Relaxed structures: In0.5Ga0.5As0.9375Sb0.0625/Al0.625Ga0.375As0.25Sb0.75 on InP(001)

Each layer is strained to the substrate's lattice, and an alloy is one quasirandom cell.

A superlattice of the two layers (Al17As30Ga17In14Sb18), relaxed in r2SCAN:
96
Lattice="8.3226 0 0 0 8.3226 0 0 0 36.1645" pbc="T T T"
In 0.049 4.185 0.618
In 0.027 8.299 0.663
Ga 4.112 4.19 0.764
In 4.151 8.301 0.855
As 6.174 4.17 2.092
As 2.147 4.252 2.23
As 6.306 -0.001 2.283
As 2.031 8.219 2.362
In 2.077 2.113 3.764
In 6.24 2.143 3.751
Ga 2.093 6.196 3.755
In 6.233 6.187 3.765
As 0.11 6.126 5.205
As 4.16 2.078 5.332
As 8.318 2.189 5.327
As 4.054 6.234 5.258
Ga 4.127 4.165 6.649
Ga 0.041 4.197 6.711
In 0.032 8.282 6.717
Ga 4.121 8.31 6.66
As 6.216 4.241 7.982
As 2.113 4.147 8.095
As 6.106 8.233 8.09
As 2.213 0.017 8.203
Ga 6.1 6.197 9.448
In 6.208 2.113 9.548
Ga 2.204 6.203 9.473
Ga 2.132 2.123 9.558
Sb 8.307 6.241 10.84
As 0.114 2.087 10.956
As 4.159 6.125 10.959
As 4.061 2.195 11.077
Ga 4.132 4.195 12.514
In 4.124 8.287 12.467
In 0.054 0.046 12.572
In 0.024 4.121 12.584
As 6.217 0.021 14.011
As 6.12 4.147 13.977
As 2.199 4.264 14.054
As 2.124 8.221 14.146
In 6.215 6.248 15.55
In 2.141 2.108 15.552
In 6.181 2.08 15.589
Ga 2.117 6.216 15.563
As 0.106 6.237 16.992
As 0.018 2.081 17.071
As 4.061 6.257 17.093
As 4.141 2.067 17.223
Ga 0.014 4.179 18.376
Al 0.113 8.305 18.393
Al 4.147 4.191 18.467
Al 4.041 8.294 18.533
Sb 6.292 8.291 19.929
Sb 2.031 4.165 20.003
Sb 6.29 4.185 20.001
As 2.019 8.313 19.964
Al 1.968 1.968 21.45
Al 6.374 2.041 21.536
Al 1.964 6.349 21.467
Al 6.376 6.276 21.593
As 0.04 2.036 22.986
Sb 4.142 2.035 22.954
As 0.05 6.279 23.017
Sb 4.132 6.283 22.982
Ga 0.031 4.147 24.343
Ga 0.068 0.006 24.452
Ga 4.153 4.148 24.469
Al 4.046 0.009 24.608
As 2.026 0.01 25.99
Sb 6.268 0.002 26.003
Sb 2.057 4.158 25.989
Sb 6.28 4.156 25.985
Ga 2.051 1.99 27.462
Al 2.053 6.356 27.459
Ga 6.26 2.067 27.574
Al 6.26 6.254 27.592
Sb 0.034 2.032 29.111
Sb 4.118 2.04 29.083
Sb 0.04 6.292 29.139
Sb 4.113 6.29 29.109
Ga 0.037 4.151 30.605
Al 4.136 4.156 30.641
Al 0.094 0.01 30.793
Al 4.049 0.012 30.781
Sb 6.279 4.148 32.184
Sb 2.056 4.155 32.231
As 2.067 0.01 32.272
Sb 6.236 0.02 32.275
Al 2 1.995 33.747
Al 2.005 6.331 33.724
Al 6.341 6.22 33.805
Al 6.334 2.109 33.862
As 0.045 2.061 35.224
As 0.035 6.263 35.175
Sb 4.124 2.141 35.32
Sb 4.149 6.188 35.265
